Relaxed structures from a DFT study of a vacancy of Se in free-standing monolayer 1T-HfSe2

They can include metastable forms and reference structures, such as a clean host or a free molecule. Learned potentials proposed many of the starting structures, and made any amorphous part.

A slab (Hf36Se71, net moment 2 μB), relaxed in HSE06:
107
Lattice="22.623 0 0 -11.3115 19.5921 0 0 0 19" pbc="T T F"
Se 3.964 4.467 7.798
Se 18.658 4.466 7.803
Se 11.311 17.191 7.802
Se 1.829 1.121 7.943
Se 5.687 1.103 7.943
Se 20.793 1.122 7.945
Se -0.001 4.291 7.944
Se -1.915 7.642 7.95
Se 1.913 7.641 7.944
Se 9.438 1.105 8.006
Se 13.184 1.104 8.003
Se 16.934 1.105 7.953
Se 7.587 4.381 8.008
Se 11.311 4.374 8.028
Se 15.036 4.381 8.011
Se 5.702 7.647 8.007
Se 9.439 7.628 8.049
Se 16.919 7.646 8.004
Se -3.79 10.888 8.009
Se -0.002 10.895 7.976
Se 3.79 10.888 8.008
Se 7.557 10.875 8.028
Se 15.064 10.875 8.027
Se -5.664 14.133 8.008
Se -1.887 14.15 7.991
Se 5.662 14.132 8.004
Se 9.426 14.097 8.011
Se 13.195 14.096 8.005
Se 1.885 14.151 7.998
Se -7.537 17.379 7.951
Se -3.764 17.41 7.976
Se 0 17.416 7.999
Se 3.761 17.411 7.979
Se 7.537 17.38 7.954
Se 13.182 7.628 8.055
Se 11.311 10.869 8.057
Hf 2.18 3.438 9.184
Hf 20.443 3.441 9.189
Hf 11.315 19.251 9.188
Hf 0.001 6.552 9.448
Hf -7.523 19.584 9.447
Hf 7.524 19.584 9.45
Hf 5.771 3.264 9.544
Hf 16.851 3.266 9.549
Hf -3.83 6.637 9.545
Hf 3.827 6.634 9.544
Hf -1.88 9.818 9.529
Hf 1.879 9.819 9.527
Hf -9.365 16.224 9.547
Hf 9.367 16.227 9.548
Hf -5.636 16.322 9.529
Hf 5.635 16.321 9.532
Hf -3.755 19.577 9.527
Hf 3.754 19.579 9.531
Hf 9.459 3.269 9.588
Hf 13.163 3.269 9.591
Hf 7.57 6.548 9.613
Hf 11.311 6.544 9.63
Hf 15.052 6.55 9.615
Hf -5.675 9.827 9.59
Hf 5.675 9.824 9.589
Hf 9.436 9.79 9.631
Hf 13.187 9.791 9.631
Hf -7.525 13.031 9.59
Hf 7.526 13.032 9.591
Hf 11.312 13.027 9.616
Hf -3.761 13.068 9.561
Hf -0.001 13.07 9.557
Hf 3.76 13.067 9.561
Hf -1.879 16.323 9.557
Hf 1.878 16.324 9.558
Hf -0.001 19.582 9.56
Se 3.686 2.228 10.951
Se 18.939 2.228 10.954
Se -1.884 5.347 10.957
Se 1.887 5.345 10.952
Se -9.51 18.555 10.957
Se 9.512 18.555 10.954
Se 7.532 2.163 11.13
Se 11.311 2.161 11.149
Se 15.094 2.164 11.134
Se 5.642 5.435 11.105
Se 16.983 5.436 11.103
Se -3.749 8.709 11.133
Se 0.001 8.659 11.065
Se 3.753 8.709 11.13
Se -1.878 11.963 11.114
Se 1.88 11.962 11.12
Se 0.002 15.241 11.123
Se -7.53 15.259 11.134
Se -3.777 15.252 11.113
Se 3.779 15.251 11.114
Se 7.535 15.258 11.135
Se 11.313 15.257 11.103
Se -5.699 18.531 11.065
Se -1.898 18.506 11.12
Se 1.899 18.506 11.115
Se 5.701 18.531 11.071
Se 9.425 5.43 11.17
Se 13.2 5.431 11.176
Se 7.529 8.714 11.169
Se 11.313 8.71 11.202
Se 15.095 8.715 11.17
Se -5.639 11.984 11.158
Se 5.641 11.983 11.15
Se 9.417 11.983 11.177
Se 13.209 11.982 11.171

A slab (Hf36Se71, charge -1, net moment 1 μB), relaxed in r2SCAN+rVV10:
107
Lattice="22.5286 0 0 -11.2643 19.5103 0 0 0 19" pbc="T T F"
Se 3.939 4.44 7.801
Se 18.591 4.44 7.808
Se 11.265 17.127 7.807
Se 5.665 1.091 7.948
Se 1.902 7.61 7.95
Se 1.825 1.112 7.952
Se 9.402 1.095 8.012
Se 13.132 1.094 8.011
Se 16.865 1.093 7.962
Se 20.705 1.113 7.954
Se 0 4.273 7.952
Se 7.556 4.359 8.005
Se 11.266 4.35 8.018
Se 14.976 4.359 8.011
Se -1.902 7.611 7.957
Se 5.677 7.614 8.007
Se 9.401 7.595 8.043
Se 16.852 7.612 8.005
Se -3.771 10.843 8.013
Se 0 10.849 7.98
Se 3.774 10.844 8.013
Se 7.524 10.831 8.021
Se 15.005 10.83 8.02
Se 9.387 14.039 8.014
Se 13.142 14.037 8.006
Se -5.636 14.072 8.015
Se -1.877 14.089 8.002
Se 1.879 14.091 8.011
Se 5.638 14.073 8.013
Se -7.5 17.307 7.955
Se -3.745 17.334 7.978
Se 0.003 17.341 8.008
Se 3.747 17.336 7.984
Se 7.503 17.308 7.961
Se 13.131 7.594 8.051
Se 11.266 10.824 8.05
Hf 2.168 3.417 9.199
Hf 20.365 3.421 9.206
Hf 11.27 19.174 9.204
Hf 5.747 3.246 9.545
Hf 0.003 6.523 9.46
Hf -3.809 6.606 9.549
Hf 3.809 6.601 9.545
Hf -1.871 9.774 9.537
Hf 1.875 9.775 9.535
Hf -9.323 16.158 9.549
Hf -5.611 16.252 9.537
Hf 5.614 16.25 9.543
Hf -7.49 19.499 9.46
Hf -3.738 19.495 9.533
Hf 3.741 19.496 9.542
Hf 7.495 19.499 9.465
Hf 16.785 3.248 9.552
Hf 9.42 3.254 9.587
Hf 13.111 3.253 9.591
Hf 7.539 6.518 9.604
Hf 11.266 6.514 9.621
Hf 14.993 6.519 9.61
Hf 9.398 9.748 9.623
Hf 13.135 9.749 9.623
Hf -5.648 9.782 9.59
Hf 5.652 9.779 9.59
Hf -7.492 12.976 9.59
Hf -3.744 13.012 9.569
Hf 0.001 13.014 9.568
Hf 3.747 13.01 9.571
Hf 7.498 12.977 9.594
Hf 11.267 12.973 9.612
Hf 9.331 16.161 9.553
Hf -1.869 16.253 9.567
Hf 1.872 16.254 9.57
Hf 0 19.499 9.568
Se 3.676 2.213 10.962
Se 18.86 2.212 10.967
Se -1.872 5.328 10.968
Se 1.88 5.326 10.961
Se -9.463 18.474 10.968
Se 9.471 18.474 10.965
Se 7.501 2.154 11.139
Se 15.035 2.155 11.147
Se 5.625 5.413 11.101
Se 16.91 5.414 11.102
Se 0.004 8.622 11.074
Se -3.732 8.668 11.144
Se 3.741 8.665 11.14
Se -1.869 11.91 11.121
Se 1.875 11.909 11.128
Se -7.498 15.192 11.144
Se -3.759 15.185 11.123
Se 0.004 15.174 11.139
Se 3.764 15.184 11.126
Se 7.509 15.191 11.148
Se 11.268 15.186 11.105
Se -1.889 18.428 11.126
Se 1.892 18.427 11.123
Se -5.67 18.451 11.072
Se 5.678 18.451 11.083
Se 11.265 2.151 11.151
Se 9.387 5.408 11.162
Se 13.146 5.409 11.171
Se 7.502 8.673 11.165
Se 11.268 8.67 11.199
Se 15.032 8.675 11.167
Se -5.614 11.931 11.158
Se 5.62 11.929 11.152
Se 9.382 11.928 11.173
Se 13.155 11.928 11.167

A slab (Hf36Se71, charge -2), relaxed in r2SCAN+rVV10:
107
Lattice="22.5286 0 0 -11.2643 19.5103 0 0 0 19" pbc="T T F"
Se 3.932 4.44 7.797
Se 18.586 4.439 7.815
Se 11.259 17.128 7.819
Se 1.819 1.11 7.948
Se 5.662 1.09 7.944
Se -0.007 4.273 7.948
Se 1.898 7.613 7.948
Se 9.399 1.093 8.008
Se 13.129 1.093 8.015
Se 16.86 1.092 7.967
Se 20.699 1.112 7.958
Se 7.554 4.359 7.997
Se 11.264 4.35 8.021
Se 14.972 4.359 8.013
Se -1.909 7.613 7.957
Se 5.673 7.617 8.001
Se 9.399 7.597 8.042
Se 16.848 7.614 8.01
Se -3.776 10.843 8.018
Se 3.769 10.846 8.015
Se 7.521 10.834 8.028
Se 15.002 10.83 8.029
Se -0.005 10.851 7.988
Se 9.382 14.039 8.021
Se 13.138 14.036 8.013
Se -5.64 14.071 8.018
Se -1.881 14.088 8.009
Se 1.875 14.091 8.016
Se 5.634 14.074 8.022
Se -7.506 17.303 7.956
Se -3.748 17.332 7.983
Se -0.001 17.339 8.011
Se 3.743 17.335 7.996
Se 7.498 17.306 7.969
Se 13.127 7.595 8.051
Se 11.262 10.825 8.054
Hf 2.162 3.416 9.198
Hf 20.361 3.419 9.212
Hf 11.264 19.177 9.213
Hf 5.743 3.249 9.537
Hf -0.002 6.525 9.459
Hf 3.807 6.601 9.54
Hf -1.877 9.776 9.544
Hf 1.871 9.776 9.539
Hf -5.615 16.25 9.542
Hf -7.492 19.498 9.458
Hf -3.741 19.495 9.533
Hf 7.487 19.498 9.475
Hf 16.779 3.249 9.559
Hf 9.417 3.253 9.586
Hf 13.106 3.252 9.596
Hf 7.536 6.519 9.6
Hf 11.261 6.513 9.623
Hf 14.987 6.519 9.615
Hf -3.815 6.604 9.553
Hf 9.394 9.749 9.628
Hf 13.13 9.749 9.631
Hf 5.647 9.781 9.593
Hf 16.876 9.782 9.599
Hf -3.748 13.012 9.579
Hf -0.003 13.014 9.577
Hf 3.742 13.011 9.581
Hf 7.492 12.977 9.604
Hf 11.262 12.972 9.621
Hf 15.032 12.976 9.6
Hf -9.33 16.157 9.555
Hf 5.609 16.249 9.555
Hf 9.326 16.159 9.564
Hf -1.874 16.253 9.573
Hf 1.867 16.254 9.58
Hf -0.004 19.498 9.573
Hf 3.735 19.496 9.551
Se 3.672 2.213 10.959
Se 18.855 2.213 10.976
Se -1.874 5.328 10.972
Se 1.874 5.325 10.96
Se -9.464 18.477 10.972
Se 9.467 18.476 10.978
Se 7.494 2.155 11.135
Se 5.619 5.411 11.098
Se 16.904 5.415 11.113
Se 0 8.62 11.08
Se -3.738 8.667 11.15
Se 3.736 8.662 11.141
Se -1.874 11.909 11.135
Se 1.869 11.907 11.138
Se -3.765 15.186 11.134
Se -0.004 15.174 11.147
Se 3.758 15.183 11.142
Se 11.265 15.185 11.118
Se -1.896 18.429 11.132
Se 1.884 18.428 11.137
Se -5.675 18.453 11.076
Se 5.671 18.451 11.095
Se 11.258 2.152 11.158
Se 15.026 2.156 11.153
Se 9.381 5.407 11.165
Se 13.138 5.408 11.177
Se 7.496 8.67 11.17
Se 11.261 8.668 11.203
Se 15.026 8.674 11.179
Se -5.619 11.931 11.17
Se 5.615 11.926 11.165
Se 9.376 11.925 11.183
Se 13.15 11.927 11.18
Se -7.503 15.192 11.15
Se 7.503 15.189 11.159

A slab (Hf36Se71, charge +2), relaxed in rev-vdW-DF2:
107
Lattice="22.4991 0 0 -11.2495 19.4848 0 0 0 19" pbc="T T F"
Se 3.952 4.445 7.776
Se 18.548 4.445 7.777
Se 11.251 17.087 7.779
Se 1.831 1.107 7.881
Se 5.664 1.104 7.916
Se 16.838 1.104 7.919
Se 20.671 1.107 7.882
Se 0.002 4.277 7.879
Se -1.913 7.599 7.917
Se 1.915 7.599 7.916
Se 0.001 10.835 7.941
Se -7.499 17.274 7.917
Se -3.739 17.313 7.941
Se 3.742 17.314 7.943
Se 7.502 17.274 7.919
Se 9.39 1.105 7.981
Se 13.113 1.105 7.983
Se 7.546 4.36 7.995
Se 11.252 4.355 8.023
Se 14.956 4.359 7.998
Se 5.675 7.6 7.995
Se 16.827 7.6 7.997
Se -3.775 10.824 7.982
Se 3.779 10.825 7.981
Se 7.524 10.812 8.023
Se 14.979 10.811 8.023
Se -5.637 14.048 7.982
Se 5.64 14.049 7.983
Se 9.38 14.018 7.998
Se 13.122 14.018 7.997
Se -1.875 14.071 7.964
Se 1.878 14.071 7.964
Se 0.002 17.321 7.964
Se 9.393 7.586 8.053
Se 13.11 7.586 8.054
Se 11.251 10.806 8.054
Hf 2.159 3.41 9.148
Hf 20.342 3.41 9.147
Hf 11.251 19.157 9.15
Hf 0.002 6.507 9.413
Hf -7.487 19.477 9.415
Hf 7.49 19.477 9.417
Hf 5.736 3.238 9.547
Hf -3.796 6.593 9.548
Hf 3.8 6.593 9.547
Hf -1.861 9.761 9.508
Hf 1.864 9.761 9.508
Hf -3.735 12.996 9.544
Hf 0.002 12.997 9.541
Hf 3.739 12.996 9.544
Hf -9.311 16.145 9.549
Hf -5.6 16.238 9.508
Hf -1.866 16.232 9.541
Hf 1.869 16.232 9.542
Hf 5.604 16.237 9.51
Hf -3.738 19.463 9.508
Hf 0.002 19.469 9.545
Hf 3.741 19.463 9.511
Hf 9.407 3.244 9.589
Hf 13.095 3.244 9.591
Hf 16.766 3.238 9.55
Hf 7.526 6.508 9.625
Hf 11.252 6.503 9.645
Hf 14.977 6.508 9.627
Hf 9.385 9.736 9.644
Hf 13.118 9.737 9.645
Hf -5.637 9.77 9.59
Hf 5.64 9.769 9.589
Hf -7.48 12.963 9.59
Hf 7.484 12.962 9.591
Hf 11.252 12.96 9.627
Hf 9.315 16.145 9.55
Se 3.65 2.209 10.945
Se 18.853 2.21 10.946
Se -1.861 5.302 10.944
Se 1.865 5.302 10.945
Se -9.462 18.467 10.947
Se 9.466 18.467 10.948
Se 7.486 2.138 11.135
Se 15.016 2.138 11.138
Se 5.601 5.397 11.117
Se 16.901 5.398 11.119
Se 0.002 8.605 11.058
Se -3.718 8.659 11.136
Se 3.721 8.659 11.135
Se -1.865 11.894 11.111
Se 1.868 11.894 11.111
Se -7.482 15.18 11.136
Se -3.755 15.167 11.111
Se 0.001 15.154 11.12
Se 3.757 15.167 11.113
Se 7.486 15.179 11.138
Se 11.252 15.183 11.12
Se -5.67 18.428 11.059
Se -1.889 18.4 11.111
Se 1.89 18.4 11.113
Se 5.673 18.428 11.061
Se 11.25 2.141 11.163
Se 9.371 5.392 11.193
Se 13.13 5.392 11.194
Se 7.482 8.665 11.192
Se 11.251 8.659 11.224
Se 15.021 8.665 11.194
Se -5.602 11.918 11.162
Se 5.606 11.917 11.162
Se 9.361 11.92 11.194
Se 13.141 11.92 11.194

A slab (Hf64Se127, charge +2), relaxed in r2SCAN+rVV10:
191
Lattice="30.0381 0 0 -15.019 26.0137 0 0 0 19" pbc="T T F"
Se 3.945 4.446 7.769
Se 26.095 4.447 7.768
Se 15.021 23.626 7.765
Se 1.829 1.113 7.88
Se 5.669 1.103 7.907
Se 24.371 1.103 7.903
Se 28.211 1.113 7.879
Se 0.001 4.28 7.883
Se -1.91 7.611 7.914
Se 1.912 7.61 7.914
Se 0 10.85 7.946
Se -11.261 23.805 7.907
Se -7.499 23.839 7.936
Se 7.5 23.839 7.931
Se 11.264 23.805 7.903
Se 9.408 1.106 7.977
Se 13.148 1.108 8.003
Se 16.89 1.108 8.002
Se 20.631 1.106 7.974
Se 7.561 4.368 7.985
Se 11.284 4.364 8.038
Se 18.755 4.364 8.037
Se 22.478 4.369 7.983
Se 5.686 7.617 7.989
Se 24.354 7.618 7.989
Se -3.783 10.847 7.988
Se 3.784 10.846 7.987
Se 7.543 10.842 8.045
Se 22.497 10.843 8.048
Se -5.655 14.083 8.017
Se -1.885 14.089 7.975
Se 1.886 14.089 7.973
Se 5.656 14.083 8.013
Se -7.526 17.323 8.014
Se -3.765 17.334 7.979
Se 0 17.338 7.966
Se 3.765 17.334 7.976
Se 7.527 17.322 8.009
Se 11.279 17.31 8.041
Se 18.762 17.31 8.046
Se 13.145 20.532 7.983
Se 16.896 20.532 7.986
Se -9.394 20.563 7.982
Se -5.636 20.585 7.969
Se -1.879 20.593 7.963
Se 1.879 20.593 7.962
Se 5.637 20.585 7.964
Se 9.396 20.563 7.976
Se -3.751 23.852 7.964
Se 0 23.856 7.969
Se 3.751 23.852 7.961
Se 15.02 4.362 8.056
Se 9.419 7.607 8.063
Se 13.153 7.604 8.099
Se 16.887 7.604 8.099
Se 20.621 7.607 8.064
Se 11.283 10.84 8.102
Se 15.02 10.839 8.12
Se 18.757 10.841 8.104
Se 9.409 14.076 8.063
Se 13.151 14.073 8.102
Se 16.89 14.073 8.104
Se 20.631 14.077 8.067
Se 15.021 17.304 8.064
Hf 2.159 3.414 9.136
Hf 27.881 3.414 9.134
Hf 15.02 25.689 9.132
Hf 0.001 6.52 9.401
Hf -11.249 26.005 9.394
Hf 11.25 26.005 9.391
Hf 5.75 3.247 9.508
Hf 24.29 3.247 9.505
Hf -3.809 6.606 9.512
Hf 3.81 6.606 9.512
Hf -1.87 9.781 9.495
Hf 1.871 9.781 9.494
Hf -3.752 13.021 9.547
Hf 0.001 13.026 9.526
Hf 3.754 13.021 9.544
Hf -1.876 16.265 9.529
Hf 1.877 16.265 9.527
Hf -7.495 19.504 9.541
Hf -3.747 19.507 9.525
Hf 0.001 19.51 9.518
Hf 3.749 19.507 9.522
Hf 7.496 19.504 9.535
Hf -13.079 22.663 9.507
Hf 13.081 22.663 9.504
Hf -9.36 22.754 9.486
Hf -5.614 22.752 9.517
Hf -1.871 22.757 9.52
Hf 1.872 22.757 9.52
Hf 5.616 22.752 9.512
Hf 9.361 22.754 9.481
Hf -7.489 25.994 9.484
Hf -3.742 26.004 9.533
Hf 0.001 26.006 9.545
Hf 3.744 26.004 9.53
Hf 7.49 25.994 9.48
Hf 13.157 3.25 9.597
Hf 16.883 3.25 9.596
Hf 9.439 3.253 9.564
Hf 20.6 3.253 9.562
Hf 7.545 6.523 9.594
Hf 11.281 6.513 9.64
Hf 18.759 6.513 9.641
Hf 22.495 6.523 9.594
Hf -5.659 9.798 9.574
Hf 5.66 9.798 9.572
Hf 9.404 9.763 9.644
Hf 20.635 9.763 9.646
Hf -7.515 13.02 9.61
Hf 7.516 13.02 9.606
Hf -9.378 16.246 9.609
Hf 9.379 16.246 9.603
Hf 13.143 16.24 9.643
Hf 16.896 16.24 9.646
Hf -5.625 16.262 9.559
Hf 5.627 16.262 9.554
Hf -11.24 19.464 9.569
Hf 11.241 19.464 9.564
Hf 15.02 19.47 9.593
Hf 15.02 6.508 9.658
Hf 13.148 9.758 9.678
Hf 16.892 9.758 9.679
Hf 11.269 13.004 9.663
Hf 15.02 13 9.68
Hf 18.77 13.004 9.666
Se 3.663 2.213 10.904
Se 26.377 2.212 10.902
Se -1.87 5.313 10.907
Se 1.872 5.313 10.907
Se -13.228 24.988 10.902
Se 13.229 24.988 10.9
Se 0.001 8.615 11.023
Se -9.432 24.957 11.015
Se 9.434 24.956 11.01
Se 7.492 2.144 11.085
Se 11.257 2.144 11.128
Se 15.02 2.142 11.141
Se 18.784 2.143 11.126
Se 22.548 2.143 11.082
Se 5.609 5.404 11.066
Se 24.43 5.403 11.065
Se -3.725 8.664 11.093
Se 3.727 8.664 11.092
Se -5.607 11.925 11.141
Se -1.864 11.906 11.082
Se 1.867 11.906 11.081
Se 5.609 11.926 11.138
Se -3.74 15.178 11.105
Se 0.001 15.173 11.087
Se 3.743 15.178 11.102
Se 7.489 15.188 11.15
Se -9.371 18.447 11.137
Se -5.622 18.439 11.102
Se -1.873 18.43 11.084
Se 1.876 18.43 11.082
Se 5.625 18.439 11.097
Se 9.372 18.447 11.131
Se -11.254 21.707 11.087
Se -7.516 21.698 11.074
Se -3.756 21.681 11.08
Se 0.001 21.676 11.079
Se 3.759 21.681 11.077
Se 7.518 21.698 11.068
Se 11.254 21.707 11.082
Se 15.019 21.707 11.062
Se -5.651 24.928 11.071
Se -1.881 24.918 11.093
Se 1.883 24.918 11.092
Se 5.653 24.927 11.066
Se 9.377 5.397 11.155
Se 13.138 5.395 11.188
Se 16.902 5.395 11.188
Se 20.663 5.396 11.154
Se 7.487 8.669 11.159
Se 11.253 8.662 11.214
Se 15.02 8.661 11.232
Se 18.786 8.662 11.215
Se 22.552 8.668 11.16
Se 9.366 11.929 11.195
Se 13.135 11.926 11.234
Se 16.903 11.926 11.235
Se 20.673 11.928 11.198
Se -7.488 15.187 11.155
Se 11.248 15.191 11.193
Se 15.019 15.189 11.216
Se 18.791 15.19 11.197
Se 13.13 18.448 11.156
Se 16.908 18.448 11.158

A slab (Hf36Se71, charge +1, net moment 1 μB), relaxed in rev-vdW-DF2:
107
Lattice="22.4991 0 0 -11.2495 19.4848 0 0 0 19" pbc="T T F"
Se 3.95 4.446 7.777
Se 18.553 4.445 7.78
Se 11.251 17.092 7.78
Se 1.828 1.109 7.899
Se 5.662 1.101 7.923
Se 16.839 1.102 7.922
Se 20.671 1.11 7.899
Se 0 4.276 7.899
Se -1.908 7.6 7.924
Se 1.91 7.6 7.923
Se 0.001 10.835 7.94
Se -7.497 17.28 7.924
Se -3.741 17.315 7.94
Se 3.742 17.315 7.938
Se 7.499 17.28 7.922
Se 9.388 1.103 7.982
Se 13.112 1.104 7.982
Se 7.546 4.36 7.993
Se 11.25 4.354 8.008
Se 14.956 4.36 7.993
Se 5.674 7.603 7.994
Se 9.39 7.586 8.044
Se 13.111 7.586 8.044
Se 16.828 7.602 7.994
Se -3.773 10.826 7.983
Se 3.775 10.826 7.983
Se 7.52 10.814 8.008
Se 11.251 10.809 8.044
Se 14.98 10.814 8.009
Se 9.379 14.019 7.993
Se 13.122 14.019 7.994
Se -5.635 14.051 7.983
Se -1.876 14.072 7.966
Se 1.877 14.071 7.965
Se 5.637 14.051 7.982
Se 0 17.322 7.965
Hf 2.164 3.415 9.162
Hf 20.338 3.414 9.167
Hf 11.25 19.153 9.165
Hf 0 6.511 9.429
Hf -7.487 19.477 9.429
Hf 7.488 19.477 9.429
Hf 5.74 3.239 9.548
Hf 16.761 3.24 9.549
Hf 3.801 6.599 9.549
Hf -1.865 9.763 9.514
Hf 1.866 9.763 9.514
Hf -3.738 12.997 9.546
Hf 0.001 12.999 9.542
Hf 3.739 12.997 9.545
Hf -9.311 16.142 9.55
Hf 9.312 16.142 9.549
Hf -5.602 16.237 9.514
Hf -1.866 16.234 9.542
Hf 1.868 16.233 9.541
Hf 5.603 16.236 9.512
Hf -3.737 19.467 9.514
Hf 0.001 19.473 9.544
Hf 3.738 19.466 9.512
Hf 9.409 3.249 9.587
Hf 13.093 3.249 9.586
Hf 7.526 6.51 9.62
Hf 11.251 6.507 9.634
Hf 14.974 6.51 9.619
Hf -3.8 6.597 9.551
Hf 9.385 9.737 9.634
Hf 13.116 9.737 9.635
Hf -5.641 9.771 9.588
Hf 5.643 9.771 9.587
Hf -7.483 12.961 9.587
Hf 7.485 12.961 9.586
Hf 11.25 12.959 9.62
Se 3.657 2.211 10.954
Se 18.843 2.21 10.957
Se -1.867 5.309 10.958
Se 1.868 5.309 10.954
Se -9.46 18.461 10.957
Se 9.461 18.461 10.956
Se 7.488 2.142 11.145
Se 15.013 2.142 11.145
Se 5.607 5.402 11.117
Se 16.893 5.402 11.118
Se 0.001 8.609 11.067
Se -3.723 8.661 11.146
Se 3.724 8.662 11.146
Se -1.866 11.897 11.114
Se 1.868 11.898 11.114
Se -7.485 15.178 11.146
Se -3.754 15.168 11.114
Se 0.001 15.156 11.127
Se 3.756 15.168 11.113
Se 7.486 15.178 11.145
Se 11.25 15.176 11.118
Se -5.669 18.428 11.067
Se -1.887 18.402 11.114
Se 1.889 18.402 11.113
Se 5.669 18.428 11.065
Se 11.251 2.142 11.16
Se 9.373 5.396 11.187
Se 13.128 5.396 11.187
Se 7.485 8.666 11.187
Se 11.25 8.66 11.223
Se 15.016 8.666 11.188
Se -5.604 11.92 11.161
Se 5.606 11.92 11.16
Se 9.362 11.919 11.187
Se 13.138 11.919 11.188

A slab (Hf64Se127, charge +1, net moment 1 μB), relaxed in r2SCAN+rVV10:
191
Lattice="30.0381 0 0 -15.019 26.0137 0 0 0 19" pbc="T T F"
Se 3.939 4.442 7.799
Se 26.099 4.442 7.801
Se 15.019 23.633 7.801
Se 1.828 1.113 7.931
Se 5.668 1.096 7.948
Se 24.371 1.096 7.949
Se 28.211 1.113 7.932
Se 0 4.278 7.931
Se -1.906 7.612 7.948
Se 1.906 7.612 7.947
Se -11.257 23.809 7.948
Se 11.257 23.809 7.95
Se 9.409 1.095 8.015
Se 13.149 1.095 8.041
Se 16.89 1.095 8.042
Se 20.63 1.095 8.017
Se 7.559 4.361 8.004
Se 11.282 4.351 8.043
Se 18.757 4.351 8.044
Se 22.48 4.361 8.005
Se 5.679 7.617 8.003
Se 24.36 7.617 8.005
Se 7.531 10.847 8.042
Se 22.507 10.846 8.043
Se -3.775 10.852 8.015
Se 0 10.856 7.982
Se 3.776 10.853 8.014
Se -5.644 14.091 8.041
Se -1.881 14.097 8.021
Se 1.882 14.097 8.021
Se 5.645 14.092 8.041
Se -7.515 17.332 8.041
Se -3.758 17.341 8.028
Se 0 17.344 8.028
Se 3.759 17.341 8.029
Se 7.516 17.332 8.042
Se 11.269 17.321 8.044
Se 18.769 17.32 8.043
Se 13.139 20.54 8.005
Se 16.899 20.54 8.005
Se -9.386 20.57 8.015
Se -5.629 20.588 8.021
Se -1.876 20.594 8.028
Se 1.877 20.594 8.029
Se 5.63 20.588 8.023
Se 9.386 20.57 8.016
Se -7.495 23.838 7.982
Se -3.747 23.847 8.022
Se 3.749 23.847 8.023
Se 7.496 23.838 7.984
Se 0.001 23.85 8.029
Se 15.02 4.348 8.062
Se 9.412 7.602 8.054
Se 13.15 7.595 8.076
Se 16.889 7.595 8.077
Se 20.627 7.602 8.055
Se 11.276 10.843 8.076
Se 15.019 10.839 8.08
Se 18.763 10.842 8.077
Se 9.398 14.085 8.062
Se 13.145 14.08 8.077
Se 16.894 14.08 8.077
Se 20.641 14.085 8.062
Se 15.019 17.314 8.056
Hf 2.161 3.416 9.182
Hf 27.878 3.415 9.184
Hf 15.019 25.687 9.184
Hf 0 6.521 9.443
Hf -11.249 26.006 9.444
Hf 11.25 26.005 9.445
Hf 5.749 3.249 9.538
Hf 24.289 3.249 9.54
Hf -3.81 6.606 9.539
Hf 3.811 6.607 9.538
Hf -1.872 9.78 9.53
Hf 1.872 9.781 9.529
Hf -13.08 22.663 9.539
Hf 13.081 22.663 9.54
Hf -9.362 22.754 9.53
Hf 9.363 22.754 9.532
Hf -7.49 25.997 9.53
Hf 7.491 25.997 9.532
Hf 9.437 3.255 9.585
Hf 13.155 3.253 9.615
Hf 16.883 3.253 9.616
Hf 20.602 3.255 9.587
Hf 7.544 6.523 9.599
Hf 11.28 6.514 9.628
Hf 15.019 6.509 9.639
Hf 18.759 6.514 9.63
Hf 22.495 6.523 9.601
Hf -5.659 9.797 9.585
Hf 5.66 9.797 9.585
Hf 9.404 9.763 9.628
Hf 13.147 9.758 9.643
Hf 16.892 9.758 9.644
Hf 20.635 9.763 9.629
Hf -7.516 13.018 9.615
Hf -3.754 13.021 9.581
Hf 0 13.024 9.573
Hf 3.754 13.021 9.581
Hf 7.517 13.018 9.615
Hf 11.269 13.004 9.639
Hf 15.019 13.001 9.644
Hf 18.769 13.004 9.639
Hf -9.381 16.247 9.615
Hf 9.381 16.247 9.615
Hf 13.143 16.24 9.629
Hf 16.895 16.24 9.629
Hf -5.628 16.261 9.595
Hf -1.877 16.265 9.585
Hf 1.877 16.265 9.585
Hf 5.629 16.261 9.596
Hf -11.242 19.466 9.586
Hf -7.497 19.504 9.581
Hf -3.749 19.508 9.585
Hf 0 19.511 9.585
Hf 3.75 19.508 9.586
Hf 7.498 19.505 9.582
Hf 11.242 19.466 9.587
Hf 15.019 19.471 9.601
Hf -5.617 22.754 9.573
Hf -1.872 22.759 9.586
Hf 1.873 22.759 9.586
Hf 5.618 22.754 9.575
Hf -3.743 26.006 9.581
Hf 0 26.01 9.596
Hf 3.744 26.007 9.583
Se 3.669 2.216 10.947
Se 26.369 2.216 10.949
Se -1.875 5.322 10.948
Se 1.876 5.321 10.947
Se -13.225 24.981 10.948
Se 13.227 24.981 10.949
Se 7.495 2.154 11.123
Se 22.544 2.154 11.125
Se 5.619 5.412 11.088
Se 24.419 5.412 11.089
Se 0 8.618 11.061
Se -3.735 8.666 11.123
Se 3.735 8.666 11.123
Se -1.87 11.904 11.12
Se 1.87 11.904 11.12
Se -3.748 15.172 11.148
Se 0 15.168 11.143
Se 3.749 15.172 11.148
Se -5.631 18.433 11.148
Se -1.876 18.427 11.145
Se 1.877 18.427 11.146
Se 5.631 18.433 11.149
Se -11.259 21.698 11.124
Se -7.522 21.694 11.121
Se -3.76 21.681 11.143
Se 0 21.677 11.146
Se 3.76 21.681 11.145
Se 7.523 21.694 11.122
Se 11.26 21.698 11.125
Se 15.02 21.693 11.089
Se -5.652 24.933 11.121
Se -1.882 24.926 11.148
Se 1.883 24.926 11.149
Se 5.653 24.933 11.123
Se -9.433 24.957 11.061
Se 9.433 24.957 11.063
Se 11.258 2.156 11.157
Se 15.019 2.158 11.174
Se 18.781 2.156 11.158
Se 9.383 5.409 11.16
Se 13.14 5.41 11.185
Se 16.898 5.41 11.186
Se 20.656 5.409 11.162
Se 7.498 8.673 11.16
Se 11.26 8.669 11.197
Se 15.019 8.669 11.201
Se 18.778 8.669 11.197
Se 22.54 8.673 11.161
Se -5.618 11.923 11.157
Se 5.619 11.923 11.156
Se 9.378 11.927 11.185
Se 13.14 11.924 11.201
Se 16.899 11.924 11.201
Se 20.661 11.927 11.185
Se -7.5 15.18 11.173
Se 7.501 15.18 11.173
Se 11.257 15.181 11.185
Se 15.019 15.179 11.197
Se 18.782 15.181 11.185
Se -9.38 18.438 11.157
Se 9.38 18.438 11.158
Se 13.135 18.435 11.162
Se 16.904 18.435 11.161
